Relaxed structures: R-3c LaAlO3(01-12) on I41/a CaWO4(001)

1 cell of LaAlO3(01-12) on 1 of CaWO4(001), with [01-1-1] along [100]; the film is strained by −2.2% and −2.4% in the plane and +1.9% along its normal. The learned potential PET-MAD placed the film on the substrate, for up to three pairs of terminations. DFT then relaxed up to 6 Å on each side of the interface, with the rest of the substrate held and the rest of the film rigid, and the same atoms of each slab alone.

The interface (10 Al, 7 Ca, 10 La, 58 O and 7 W atoms), relaxed in r2SCAN+rVV10:
92
Lattice="5.2217 0 0 0 5.2217 0 0 0 53.76" pbc="T T F"
O 4.329 1.166 7.019
O 0.888 4.069 7.019
W 5.217 0.004 8.004
Ca 2.607 2.612 8.028
O 1.287 0.911 8.906
O 3.929 4.314 8.903
O 3.968 1.751 9.817
O 1.252 3.473 9.82
Ca 2.609 0.001 10.758
W 5.221 2.611 10.766
O 0.816 1.363 11.745
O 4.404 3.86 11.746
O 3.429 1.351 12.631
O 1.793 3.87 12.631
Ca 0 0 13.609
W 2.611 2.611 13.609
O 1.351 1.793 14.587
O 3.87 3.429 14.587
O 3.87 0.818 15.445
O 1.351 4.404 15.445
W 2.611 0 16.423
Ca 0 2.611 16.423
O 1.793 1.26 17.401
O 3.429 3.962 17.401
O 4.404 1.26 18.26
O 0.818 3.962 18.26
W 0 0 19.238
Ca 2.611 2.611 19.238
O 1.26 0.818 20.216
O 3.962 4.404 20.216
O 3.996 1.765 21.071
O 1.224 3.457 21.069
Ca 2.615 5.215 22.043
W 0.003 2.606 22.06
O 0.923 1.423 23.042
O 4.308 3.777 23.061
O 3.514 1.234 23.859
O 1.718 3.966 23.852
W 2.61 2.598 24.632
Ca 0.005 5.205 25.069
O 1.409 1.873 25.709
O 3.78 3.312 25.747
O 0.081 5.126 27.305
La 0.069 2.676 27.708
Al 0.066 0.037 29.194
O 1.381 1.376 29.315
O 3.999 1.409 29.262
O 1.355 3.878 29.408
O 3.968 3.91 29.408
Al 2.68 2.623 29.552
La 2.678 0.012 31.208
O 0.041 0.109 31.251
O 2.694 2.546 31.344
La 0.071 2.639 31.332
O 1.453 4.029 33.118
Al 0.062 0.024 33.205
Al 2.673 2.639 33.241
O 4.063 3.861 33.166
O 3.901 1.254 33.306
O 1.287 1.409 33.279
La 2.667 0.034 35.141
La 0.054 2.628 35.141
O 2.646 2.735 35.14
O 0.076 5.148 35.141
O 1.433 1.254 37.002
O 4.045 1.411 36.975
Al 0.05 0.026 37.067
Al 2.661 2.636 37.067
O 3.888 4.019 37.131
O 1.28 3.865 37.158
La 2.655 0.017 38.993
O 0.025 0.124 38.992
O 2.677 2.537 38.994
La 0.046 2.645 38.993
O 1.425 4.022 40.827
Al 0.04 0.025 40.919
Al 2.651 2.636 40.919
O 4.034 3.865 40.855
O 3.881 1.254 41.011
O 1.267 1.409 40.984
La 0.028 2.631 42.811
O 2.637 2.757 42.785
La 2.641 0.05 42.913
O 0.053 5.137 42.883
Al 2.642 2.662 44.573
O 1.361 1.362 44.696
O 3.977 1.405 44.673
O 1.303 3.836 44.893
O 3.935 3.885 44.887
Al 0.034 5.202 44.922
La 0.03 2.45 46.465
O 0.023 0.327 46.746

The strained slab of R-3c LaAlO3(01-12) alone (10 Al, 10 La and 30 O atoms), relaxed in r2SCAN+rVV10:
50
Lattice="5.2217 0 0 0 5.2217 0 0 0 33.6" pbc="T T F"
O 0.087 4.922 7.105
La 0.08 2.769 7.397
Al 0.073 0.05 8.921
O 4.012 1.423 8.941
O 1.383 1.398 8.959
O 1.369 3.879 9.191
O 3.975 3.902 9.167
Al 2.688 2.611 9.279
La 2.687 5.22 10.938
O 0.052 0.141 10.966
La 0.079 2.636 11.043
O 2.698 2.5 11.068
O 1.459 4.021 12.833
Al 0.069 0.023 12.926
O 4.067 3.858 12.874
O 3.908 1.246 13.035
O 1.294 1.401 13.008
Al 2.679 2.627 12.962
La 2.674 0.027 14.869
La 0.06 2.62 14.87
O 2.653 2.728 14.869
O 0.082 5.14 14.87
O 1.44 1.246 16.731
O 4.052 1.403 16.704
Al 0.057 0.018 16.795
Al 2.668 2.628 16.795
O 1.287 3.857 16.887
O 3.894 4.011 16.86
La 2.661 0.009 18.722
O 0.032 0.117 18.721
O 2.683 2.529 18.722
La 0.053 2.638 18.721
Al 0.047 0.018 20.648
Al 2.658 2.629 20.648
O 4.041 3.857 20.583
O 1.431 4.014 20.556
O 3.888 1.246 20.739
O 1.274 1.401 20.712
La 0.034 2.623 22.539
O 2.643 2.749 22.514
La 2.647 0.042 22.642
O 0.059 5.129 22.611
Al 2.648 2.654 24.302
O 1.367 1.354 24.424
O 3.983 1.397 24.401
O 1.31 3.829 24.621
O 3.942 3.877 24.615
Al 0.04 5.194 24.651
La 0.037 2.442 26.193
O 0.03 0.319 26.474
